Relaxed structures: R3c BaB2O4(11-20) on Fm-3m SrS(100)

2 cells of BaB2O4(11-20) on 10 of SrS(100), with [1-10-1] along [011]; the film is strained by +2.2% and −1.4% in the plane and −0.4% along its normal. The learned potential PET-MAD placed the film on the substrate, for up to three pairs of terminations. DFT then relaxed up to 6 Å on each side of the interface, with the rest of the substrate held and the rest of the film rigid, and the same atoms of each slab alone.

The interface (72 B, 36 Ba, 144 O, 60 S and 60 Sr atoms), relaxed in r2SCAN+rVV10:
372
Lattice="-8.5205 0 0 -4.2603 -21.3013 0 0 0 50.4" pbc="T T F"
S -12.777 -21.298 7.691
S -8.517 -21.298 7.691
Sr -10.647 -19.169 7.737
Sr -6.387 -19.169 7.737
S -8.517 -17.038 7.691
S -4.257 -17.038 7.691
Sr -10.647 -14.908 7.737
Sr -6.387 -14.908 7.737
S -8.517 -12.777 7.691
S -4.257 -12.777 7.691
Sr -10.647 -10.648 7.737
Sr -6.387 -10.648 7.737
S -8.517 -8.517 7.691
S -4.257 -8.517 7.691
Sr -6.387 -6.388 7.737
Sr -2.126 -6.388 7.737
S -8.517 -4.257 7.691
S -4.257 -4.257 7.691
Sr -6.387 -2.128 7.737
Sr -2.126 -2.128 7.737
Sr -12.776 -21.297 10.679
Sr -8.516 -21.297 10.679
S -10.648 -19.167 10.694
S -6.387 -19.167 10.694
Sr -8.516 -17.037 10.679
Sr -4.255 -17.037 10.679
S -10.648 -14.907 10.694
S -6.387 -14.907 10.694
Sr -8.516 -12.777 10.679
Sr -4.255 -12.777 10.679
S -10.648 -10.646 10.694
S -6.387 -10.646 10.694
Sr -8.516 -8.517 10.679
Sr -4.255 -8.517 10.679
S -6.387 -6.386 10.694
S -2.127 -6.386 10.694
Sr -8.516 -4.256 10.679
Sr -4.255 -4.256 10.679
S -6.387 -2.126 10.694
S -2.127 -2.126 10.694
Sr -10.651 -19.171 13.701
Sr -6.39 -19.171 13.701
S -8.521 -17.041 13.701
S -4.26 -17.041 13.701
Sr -10.651 -14.911 13.701
Sr -6.39 -14.911 13.701
S -8.521 -12.781 13.701
S -4.26 -12.781 13.701
Sr -6.39 -10.651 13.701
Sr -2.13 -10.651 13.701
S -8.521 -8.521 13.701
S -4.26 -8.521 13.701
Sr -6.39 -6.39 13.701
Sr -2.13 -6.39 13.701
S -8.521 -4.26 13.701
S -4.26 -4.26 13.701
Sr -6.39 -2.13 13.701
Sr -2.13 -2.13 13.701
S -4.26 0 13.701
S 0 0 13.701
S -10.651 -19.171 16.713
S -6.39 -19.171 16.713
Sr -8.521 -17.041 16.713
Sr -4.26 -17.041 16.713
S -10.651 -14.911 16.713
S -6.39 -14.911 16.713
Sr -8.521 -12.781 16.713
Sr -4.26 -12.781 16.713
S -6.39 -10.651 16.713
S -2.13 -10.651 16.713
Sr -8.521 -8.521 16.713
Sr -4.26 -8.521 16.713
S -6.39 -6.39 16.713
S -2.13 -6.39 16.713
Sr -8.521 -4.26 16.713
Sr -4.26 -4.26 16.713
S -6.39 -2.13 16.713
S -2.13 -2.13 16.713
Sr -4.26 0 16.713
Sr 0 0 16.713
S -4.278 -17.034 19.646
S -8.511 -12.781 19.649
S -4.288 -4.252 19.639
Sr -10.658 -19.153 19.693
Sr -6.415 -19.206 19.742
S -8.51 -17.043 19.691
Sr -10.664 -14.91 19.716
Sr -6.363 -14.895 19.654
Sr -2.134 -10.67 19.739
S -8.526 -8.505 19.737
Sr -2.124 -6.363 19.732
Sr -6.438 -2.12 19.706
Sr -2.142 -2.112 19.737
S -0.021 -0.003 19.688
S -8.557 -21.286 19.775
S -4.25 -12.759 19.798
Sr -6.364 -10.631 19.78
S -4.246 -8.518 19.766
Sr -6.411 -6.399 19.786
S -8.534 -4.27 19.811
Sr -4.366 -4.13 22.445
Sr -4.353 -16.958 22.517
Sr -8.414 -12.919 22.482
S -10.858 -18.993 22.626
S -6.343 -14.891 22.554
Sr -8.487 -0.053 22.608
Sr -8.385 -17.139 22.685
S -10.519 -10.804 22.749
Sr -8.633 -8.435 22.729
S -2.255 -6.25 22.731
S -6.462 -2.152 22.661
S -6.275 -19.275 22.827
S -10.627 -14.935 22.771
Sr -4.066 -8.628 22.797
S -2.249 -2.052 22.769
Sr -8.779 -21.133 22.937
S -6.463 -10.599 22.882
Sr -4.283 -12.765 23.046
S -6.256 -6.414 23.004
Sr -8.58 -4.263 23.136
O -8.036 -17.223 25.018
O -9.787 -20.368 25.09
O -8.908 -8.286 25.12
O -3.701 -8.688 25.273
O -1.234 -4.028 25.534
Ba -8.748 -11.423 25.613
Ba -9.951 -15.471 25.726
Ba -6.267 -8.343 25.742
Ba -3.633 -5.521 25.704
O -7.703 -13.886 25.764
Ba -2.105 -1.575 25.806
Ba -12.299 -19.146 25.88
O -8.234 -0.536 25.957
B -7.732 -17.626 26.222
O -4.343 -12.115 26.222
O -6.272 -1.929 26.248
B -9.409 -20.473 26.325
O -5.582 -15.012 26.258
O -10.702 -13.144 26.342
B -9.22 -7.873 26.325
O -7.767 -5.041 26.316
O -6.38 -10.825 26.399
B -3.34 -9.184 26.442
B -8.941 -4.336 26.536
B -6.85 -14.502 26.569
O -4.182 -3.078 26.627
O -8.198 -21.063 26.727
O -6.514 -18.185 26.656
O -2.211 -9.981 26.718
O -1.742 -7.012 26.722
B -7.366 -1.207 26.716
O -3.687 -16.397 26.853
B -3.277 -12.69 26.924
B -5.487 -11.653 26.891
O -5.786 -6.065 27.136
B -5.272 -2.443 27.061
O -8.706 -17.409 27.24
B -4.763 -15.668 27.175
B -6.862 -5.323 27.333
O -10.249 -20.017 27.384
O -8.374 -8.255 27.385
O -4.151 -8.917 27.578
O -7.254 -14.72 27.926
O -9.236 -3.96 27.869
B -6.191 -18.325 28.016
B -10.255 -10.311 28.015
B -7.824 -21.243 28.061
B -1.98 -6.589 28.053
O -7.548 -1.239 28.127
O -5.625 -12.081 28.232
O -9.209 -11.09 28.214
O -3.359 -12.745 28.341
O -2.507 -0.688 28.346
O -5.039 -18.881 28.381
O -3.034 -5.862 28.368
O -5.409 -2.233 28.459
B -8.372 -17.288 28.582
O -5.105 -15.519 28.554
O -7.176 -4.851 28.63
B -9.911 -20.07 28.738
B -8.394 -7.693 28.659
O -7.117 -17.824 28.95
B -3.757 -9.21 28.887
O -8.632 -20.619 29.018
B -6.356 -15.017 28.976
B -4.508 -12.342 29.034
O -9.539 -6.948 28.986
B -8.428 -4.327 28.988
B -6.554 -1.663 29.03
O -2.458 -9.731 29.056
Ba -9.375 -13.8 29.35
Ba -2.958 -3.235 29.346
O -9.173 -16.71 29.465
O -7.413 -7.859 29.497
O -10.712 -19.695 29.715
Ba -11.763 -17.213 29.807
Ba -4.792 -21.078 29.899
Ba -6.992 -10.403 29.883
O -4.517 -9.014 29.942
Ba -5.305 -6.49 29.859
O -6.71 -14.832 30.239
O -8.84 -4.182 30.239
O -4.569 -12.123 30.336
O -6.699 -1.472 30.336
O -8.831 -12.123 31.166
O -2.441 -1.472 31.166
O -10.973 -14.83 31.261
O -4.582 -4.18 31.261
Ba -9.077 -21.145 31.603
Ba -2.686 -10.494 31.603
Ba -7.436 -17.279 31.656
Ba -9.566 -6.629 31.656
O -6.373 -19.748 31.76
O -8.503 -9.097 31.76
O -4.88 -16.702 32.076
Ba -5.032 -13.92 32.137
O -7.01 -6.051 32.076
Ba -7.162 -3.269 32.137
O -11.425 -17.897 32.519
B -10.54 -15 32.495
B -8.639 -12.326 32.455
O -5.034 -7.247 32.519
B -4.149 -4.349 32.495
B -2.248 -1.675 32.455
O -4.385 -20.729 32.576
O -6.515 -10.079 32.576
B -5.626 -20.091 32.789
O -9.32 -15.613 32.815
B -7.756 -9.441 32.789
O -2.929 -4.962 32.815
O -9.312 -18.918 32.949
O -2.921 -8.268 32.949
B -4.067 -17.243 32.96
O -7.508 -12.957 32.983
B -6.197 -6.592 32.96
O -1.117 -2.306 32.983
B -10.441 -18.395 33.376
O -9.584 -11.868 33.396
O -4.581 -11.233 33.382
B -4.051 -7.744 33.376
O -3.193 -1.217 33.396
O -6.711 -0.582 33.382
B -12.078 -21.208 33.6
O -11.309 -14.566 33.605
B -5.688 -10.557 33.6
O -4.918 -3.916 33.605
O -5.98 -19.891 34.135
B -8.884 -15.88 34.136
O -8.111 -9.24 34.135
B -2.493 -5.229 34.136
O -4.258 -17.196 34.346
O -6.388 -6.545 34.346
O -7.778 -16.557 34.355
B -7.248 -13.068 34.364
O -1.387 -5.907 34.355
B -0.858 -2.417 34.364
O -10.7 -18.279 34.757
O -6.118 -13.589 34.793
B -9.394 -11.917 34.782
O -4.31 -7.628 34.757
O -8.248 -2.939 34.793
B -3.004 -1.267 34.782
O -12.513 -20.938 34.921
B -10.953 -14.766 34.95
O -6.123 -10.287 34.921
B -4.563 -4.116 34.95
B -5.212 -20.324 35.243
O -9.709 -15.4 35.161
O -8.232 -12.572 35.221
B -7.342 -9.673 35.243
O -3.318 -4.749 35.161
O -1.841 -1.922 35.221
B -11.833 -17.651 35.286
B -5.442 -7 35.286
Ba -8.223 -19.249 35.6
Ba -1.833 -8.598 35.6
O -10.206 -11.377 35.666
O -3.816 -0.726 35.666
O -3.179 -14.427 35.979
O -5.31 -3.777 35.979
Ba -5.881 -15.82 36.132
Ba -4.241 -11.959 36.082
Ba -8.011 -5.17 36.132
Ba -6.371 -1.308 36.082
O -5.645 -20.158 36.478
O -7.775 -9.507 36.478
O -3.504 -17.448 36.575
O -5.634 -6.797 36.575
O -7.766 -17.448 37.405
O -1.375 -6.798 37.405
O -9.908 -20.156 37.501
O -3.517 -9.505 37.501
Ba -10.153 -15.727 37.839
O -7.65 -14.392 37.783
Ba -3.763 -5.076 37.839
O -1.26 -3.741 37.783
Ba -8.534 -11.857 37.902
Ba -2.143 -1.207 37.902
O -5.952 -11.375 38.263
O -8.083 -0.725 38.263
Ba -4.035 -19.204 38.379
Ba -6.165 -8.553 38.379
B -9.48 -20.252 38.749
B -7.602 -17.576 38.714
O -5.65 -15.267 38.71
O -3.958 -12.571 38.747
B -3.09 -9.601 38.749
B -9.732 -6.926 38.714
O -7.78 -4.616 38.71
O -6.088 -1.921 38.747
B -6.87 -14.57 38.828
B -9 -3.92 38.828
O -8.264 -20.843 39.147
O -10.394 -10.192 39.147
O -10.312 -13.469 39.231
B -5.111 -11.868 39.156
O -3.922 -2.819 39.231
B -7.242 -1.218 39.156
O -6.503 -18.19 39.334
O -8.633 -7.539 39.334
O -8.56 -17.039 39.593
O -3.699 -16.286 39.609
B -2.935 -12.931 39.63
O -2.17 -6.388 39.593
O -5.829 -5.635 39.609
B -5.065 -2.281 39.63
O -10.28 -19.765 39.8
B -4.788 -15.543 39.773
O -3.889 -9.114 39.8
B -6.918 -4.893 39.773
O -7.154 -14.086 40.099
O -0.764 -3.435 40.099
B -7.836 -20.92 40.509
O -5.265 -11.707 40.524
B -9.967 -10.269 40.509
O -7.395 -1.057 40.524
B -6.278 -18.111 40.735
B -8.408 -7.461 40.735
O -8.86 -10.951 40.809
O -2.469 -0.3 40.809
B -8.376 -16.861 40.987
O -5.151 -15.029 41.033
O -3.147 -12.69 40.993
B -1.986 -6.21 40.987
O -7.281 -4.378 41.033
O -5.277 -2.039 40.993
B -9.915 -19.782 41.178
O -5.16 -18.65 41.221
B -3.524 -9.131 41.178
O -7.29 -7.999 41.221
B -6.32 -14.26 41.261
B -8.45 -3.609 41.261
O -8.639 -20.279 41.447
O -2.248 -9.628 41.447
O -7.204 -17.412 41.501
B -4.279 -12.035 41.525
O -9.334 -6.761 41.501
B -6.409 -1.384 41.525
O -9.291 -16.184 41.671
Ba -9.211 -13.528 41.733
O -2.901 -5.534 41.671
Ba -2.82 -2.877 41.733
Ba -11.752 -16.997 42.02
Ba -5.362 -6.346 42.02
O -10.8 -19.328 42.05
O -4.41 -8.677 42.05
Ba -4.473 -20.998 42.285
Ba -6.603 -10.348 42.285
O -6.736 -13.737 42.378
O -8.866 -3.086 42.378
O -4.459 -11.66 42.743
O -6.589 -1.01 42.743

The strained slab of R3c BaB2O4(11-20) alone (72 B, 36 Ba and 144 O atoms), relaxed in r2SCAN+rVV10:
252
Lattice="-8.5205 0 0 -4.2603 -21.3013 0 0 0 32" pbc="T T F"
O -7.758 -17.077 7.094
O -8.667 -7.801 7.159
O -10.026 -19.305 7.42
O -3.581 -8.231 7.494
Ba -9.83 -15.63 7.566
O -7.676 -13.99 7.834
Ba -8.638 -11.594 7.815
Ba -6.171 -8.303 7.818
O -1.436 -3.638 7.822
Ba -2.287 -1.234 7.805
Ba -3.582 -5.299 7.869
Ba -3.953 -18.942 8.151
O -6.148 -10.894 8.191
O -8.39 -0.343 8.202
B -7.564 -17.424 8.32
O -6.343 -1.637 8.35
O -5.537 -15.016 8.402
O -4.058 -12.101 8.372
B -9.03 -7.508 8.369
O -7.822 -4.629 8.378
B -9.593 -19.775 8.552
O -10.523 -13.318 8.65
B -3.225 -8.864 8.586
O -4.264 -2.825 8.623
B -6.782 -14.453 8.697
B -9.018 -3.992 8.69
O -8.436 -20.571 8.792
O -2.089 -9.693 8.795
O -1.56 -6.652 8.821
O -6.449 -18.109 8.86
B -5.225 -11.547 8.893
B -7.455 -0.992 8.89
O -3.605 -16.322 9.033
O -5.88 -5.866 9.041
B -3.121 -12.783 9.142
B -5.365 -2.258 9.118
O -8.529 -17.043 9.325
B -4.71 -15.631 9.338
B -6.954 -5.134 9.335
O -8.245 -7.992 9.458
O -10.385 -19.513 9.726
O -4.081 -8.738 9.729
B -8.041 -21.004 10.069
O -7.108 -14.395 10.082
B -10.209 -10.183 10.057
O -9.237 -3.716 10.068
B -6.214 -18.286 10.229
O -9.125 -10.935 10.225
B -1.935 -6.441 10.159
O -2.708 -0.475 10.242
O -5.392 -11.682 10.29
O -7.549 -1.038 10.301
O -3.34 -12.852 10.543
O -3.008 -5.717 10.467
O -5.518 -2.237 10.53
O -5.064 -18.814 10.637
B -8.365 -17.17 10.696
O -5.111 -15.525 10.707
O -7.272 -4.885 10.698
B -8.399 -7.614 10.782
B -10.07 -19.919 11.015
B -3.744 -9.18 11.007
O -8.845 -20.616 11.143
O -7.215 -17.875 11.114
B -6.307 -14.902 11.122
O -2.515 -9.859 11.132
O -9.632 -7.01 11.124
B -8.453 -4.245 11.118
B -4.431 -12.223 11.163
B -6.585 -1.585 11.163
Ba -3.022 -3.117 11.422
Ba -9.381 -13.832 11.485
O -9.196 -16.645 11.58
O -7.464 -7.827 11.67
Ba -5.341 -6.444 11.943
Ba -4.864 -21.045 12.046
Ba -11.762 -17.163 11.966
O -10.827 -19.682 12.066
Ba -6.985 -10.356 12.06
O -4.489 -8.968 12.072
O -6.716 -14.798 12.378
O -8.846 -4.148 12.378
O -4.575 -12.089 12.475
O -6.705 -1.438 12.475
O -8.837 -12.089 13.305
O -2.447 -1.438 13.305
O -10.979 -14.796 13.4
O -4.588 -4.146 13.4
Ba -9.083 -21.111 13.741
Ba -2.692 -10.46 13.741
Ba -7.442 -17.245 13.794
Ba -9.572 -6.595 13.794
O -6.379 -19.714 13.899
O -8.509 -9.063 13.899
O -4.886 -16.668 14.215
O -7.016 -6.017 14.215
Ba -5.038 -13.886 14.276
Ba -7.168 -3.235 14.276
B -10.546 -14.966 14.634
B -8.645 -12.292 14.594
B -4.155 -4.315 14.634
B -2.254 -1.641 14.594
O -4.391 -20.695 14.715
O -11.431 -17.863 14.658
O -6.521 -10.045 14.715
O -5.04 -7.213 14.658
B -5.633 -20.057 14.927
B -7.763 -9.406 14.927
O -9.326 -15.579 14.954
O -2.935 -4.928 14.954
O -9.318 -18.884 15.087
B -4.073 -17.209 15.098
O -7.514 -12.923 15.122
O -2.928 -8.233 15.087
B -6.203 -6.558 15.098
O -1.123 -2.272 15.122
B -10.448 -18.361 15.515
O -9.59 -11.834 15.534
O -4.587 -11.199 15.521
B -4.057 -7.71 15.515
O -3.2 -1.183 15.534
O -6.717 -0.548 15.521
B -12.084 -21.174 15.739
O -11.315 -14.532 15.743
B -5.694 -10.523 15.739
O -4.924 -3.882 15.743
O -5.987 -19.857 16.273
B -8.89 -15.846 16.275
O -8.117 -9.206 16.273
B -2.499 -5.195 16.275
O -4.264 -17.162 16.484
O -7.784 -16.523 16.494
B -7.255 -13.034 16.503
O -6.394 -6.511 16.484
O -1.393 -5.873 16.494
B -0.864 -2.383 16.503
O -10.707 -18.245 16.896
O -6.124 -13.555 16.932
B -9.4 -11.883 16.92
O -4.316 -7.594 16.896
O -8.254 -2.905 16.932
B -3.01 -1.233 16.92
O -12.519 -20.904 17.059
B -10.959 -14.732 17.088
O -6.129 -10.253 17.059
B -4.569 -4.082 17.088
O -9.715 -15.366 17.299
O -3.324 -4.715 17.299
B -5.218 -20.29 17.382
B -11.839 -17.617 17.425
O -8.238 -12.539 17.36
B -7.348 -9.639 17.382
B -5.449 -6.966 17.425
O -1.847 -1.888 17.36
Ba -8.229 -19.215 17.739
Ba -1.839 -8.564 17.739
O -10.213 -11.343 17.804
O -3.822 -0.692 17.804
O -3.186 -14.393 18.118
O -5.316 -3.743 18.118
Ba -4.247 -11.925 18.221
Ba -6.377 -1.274 18.221
Ba -5.888 -15.786 18.271
Ba -8.018 -5.136 18.271
O -5.651 -20.124 18.617
O -7.781 -9.473 18.617
O -3.51 -17.414 18.713
O -5.64 -6.763 18.713
O -7.772 -17.414 19.544
O -1.381 -6.764 19.544
O -9.914 -20.122 19.639
O -3.523 -9.471 19.639
O -7.656 -14.358 19.921
O -1.266 -3.707 19.921
Ba -10.159 -15.693 19.977
Ba -8.54 -11.823 20.04
Ba -3.769 -5.042 19.977
Ba -2.149 -1.173 20.04
O -5.958 -11.341 20.402
O -8.089 -0.691 20.402
Ba -4.041 -19.17 20.518
Ba -6.171 -8.519 20.518
O -5.656 -15.232 20.848
O -7.786 -4.582 20.848
B -9.486 -20.218 20.888
B -7.608 -17.542 20.853
O -3.964 -12.537 20.885
B -3.096 -9.567 20.888
B -9.739 -6.891 20.853
O -6.094 -1.887 20.885
B -6.876 -14.537 20.966
B -9.007 -3.886 20.966
O -8.27 -20.809 21.285
B -5.117 -11.835 21.294
O -10.4 -10.158 21.285
B -7.248 -1.184 21.294
O -10.319 -13.435 21.37
O -3.928 -2.785 21.37
O -6.509 -18.156 21.473
O -8.639 -7.505 21.473
O -8.566 -17.005 21.732
O -3.705 -16.252 21.748
O -2.176 -6.354 21.732
O -5.835 -5.601 21.748
B -2.941 -12.897 21.769
B -5.071 -2.247 21.769
O -10.286 -19.731 21.939
B -4.794 -15.509 21.912
O -3.895 -9.08 21.939
B -6.924 -4.859 21.912
O -7.16 -14.052 22.238
O -0.77 -3.401 22.238
B -7.843 -20.886 22.648
B -9.973 -10.235 22.648
O -5.271 -11.674 22.662
O -7.401 -1.023 22.662
B -6.284 -18.078 22.873
O -8.866 -10.917 22.947
B -8.414 -7.427 22.873
O -2.475 -0.266 22.947
B -8.382 -16.827 23.126
O -3.153 -12.656 23.132
B -1.992 -6.176 23.126
O -5.283 -2.006 23.132
O -5.157 -14.995 23.172
O -7.287 -4.344 23.172
B -9.921 -19.748 23.317
B -3.53 -9.097 23.317
O -5.166 -18.616 23.36
B -6.327 -14.226 23.399
O -7.296 -7.965 23.36
B -8.457 -3.575 23.399
O -8.645 -20.244 23.586
O -7.21 -17.378 23.64
O -2.254 -9.594 23.586
O -9.34 -6.727 23.64
B -4.285 -12.001 23.664
B -6.415 -1.35 23.664
O -9.298 -16.15 23.81
O -2.907 -5.5 23.81
Ba -9.217 -13.494 23.871
Ba -2.826 -2.843 23.871
O -10.806 -19.294 24.189
Ba -11.759 -16.963 24.159
O -4.416 -8.643 24.189
Ba -5.368 -6.312 24.159
Ba -4.479 -20.964 24.424
Ba -6.609 -10.314 24.424
O -6.742 -13.703 24.517
O -8.873 -3.052 24.517
O -4.465 -11.626 24.882
O -6.595 -0.976 24.882
